Relaxed structures: Fm-3m Pt(110) on Pm-3m ZrRh3(110)

2 cells of Pt(110) on 1 of ZrRh3(110), with [001] along [001]; the film is strained by −0.3% and −0.3% in the plane and +0.8% along its normal. The learned potential PET-MAD placed the film on the substrate, for up to three pairs of terminations. DFT then relaxed up to 6 Å on each side of the interface, with the rest of the substrate held and the rest of the film rigid, and the same atoms of each slab alone.

The interface (Pt18Rh15Zr5), relaxed in r2SCAN+rVV10:
38
Lattice="3.9219 0 0 0 5.5464 0 0 0 38.4" pbc="T T F"
Rh 1.961 1.417 6.806
Rh 1.963 4.128 6.805
Zr 3.922 0.002 8.027
Rh 0.001 2.775 8.063
Rh 1.962 1.377 9.44
Rh 1.961 4.171 9.441
Rh 0 0.001 10.821
Zr 3.921 2.776 10.817
Rh 1.961 1.387 12.194
Rh 1.961 4.16 12.194
Zr 0 0 13.58
Rh 0 2.773 13.58
Rh 1.961 1.391 14.973
Rh 1.961 4.156 14.973
Rh 0 0 16.341
Zr 0 2.773 16.325
Rh 1.961 1.4 17.722
Rh 1.961 4.147 17.722
Zr 0.001 0 19.043
Rh 0 2.774 19.165
Pt 1.961 1.399 20.487
Pt 1.961 4.148 20.487
Pt 0 0.001 21.887
Pt 0.001 2.774 21.957
Pt 1.962 1.379 23.314
Pt 1.962 4.169 23.314
Pt 0 0.001 24.714
Pt 0 2.775 24.707
Pt 1.961 1.388 26.11
Pt 1.961 4.161 26.11
Pt 0 0.001 27.482
Pt 0 2.774 27.482
Pt 1.962 1.387 28.877
Pt 1.962 4.16 28.877
Pt 0.004 2.772 30.377
Pt 0.004 5.545 30.377
Pt 1.967 1.384 31.568
Pt 1.967 4.157 31.568

The strained slab of Fm-3m Pt(110) alone (Pt18), relaxed in r2SCAN+rVV10:
18
Lattice="3.9219 0 0 0 5.5464 0 0 0 24" pbc="T T F"
Pt 1.969 1.389 6.573
Pt 1.969 4.162 6.573
Pt 0.007 0.002 7.765
Pt 0.007 2.776 7.765
Pt 1.966 1.389 9.257
Pt 1.966 4.162 9.257
Pt 0.004 0.003 10.617
Pt 0.004 2.776 10.617
Pt 1.965 1.39 12.009
Pt 1.965 4.163 12.009
Pt 0.004 0.003 13.381
Pt 0.004 2.776 13.381
Pt 1.966 1.389 14.776
Pt 1.966 4.163 14.776
Pt 0.009 0.001 16.276
Pt 0.009 2.774 16.276
Pt 1.971 1.386 17.467
Pt 1.971 4.16 17.467

The interface (Pt18Rh15Zr5), relaxed in r2SCAN+rVV10:
38
Lattice="3.9219 0 0 0 5.5464 0 0 0 38.4" pbc="T T F"
Rh 0.001 5.54 6.821
Zr 0.002 2.772 6.892
Rh 1.962 1.383 8.066
Rh 1.961 4.156 8.066
Zr 3.921 0.001 9.502
Rh 0 2.772 9.477
Rh 1.961 1.387 10.876
Rh 1.961 4.156 10.876
Rh 0 0 12.255
Zr 0 2.773 12.255
Rh 1.961 1.387 13.641
Rh 1.961 4.16 13.641
Zr 0 0 15.002
Rh 0 2.774 15.01
Rh 1.961 1.381 16.406
Rh 1.961 4.167 16.406
Zr 0 2.774 17.72
Rh 0 0.001 17.872
Rh 1.961 1.355 19.156
Rh 1.961 4.194 19.156
Pt 0 0.001 20.544
Pt 0 2.775 20.466
Pt 1.961 1.399 21.907
Pt 1.961 4.151 21.907
Pt 0 0.002 23.311
Pt 0 2.775 23.316
Pt 1.961 1.391 24.695
Pt 1.961 4.16 24.695
Pt 3.921 0.002 26.096
Pt 3.921 2.776 26.096
Pt 1.96 1.388 27.468
Pt 1.96 4.162 27.468
Pt 0 0.002 28.863
Pt 0 2.775 28.863
Pt 1.965 1.386 30.363
Pt 1.965 4.16 30.363
Pt 0.005 2.772 31.554
Pt 0.005 5.545 31.554
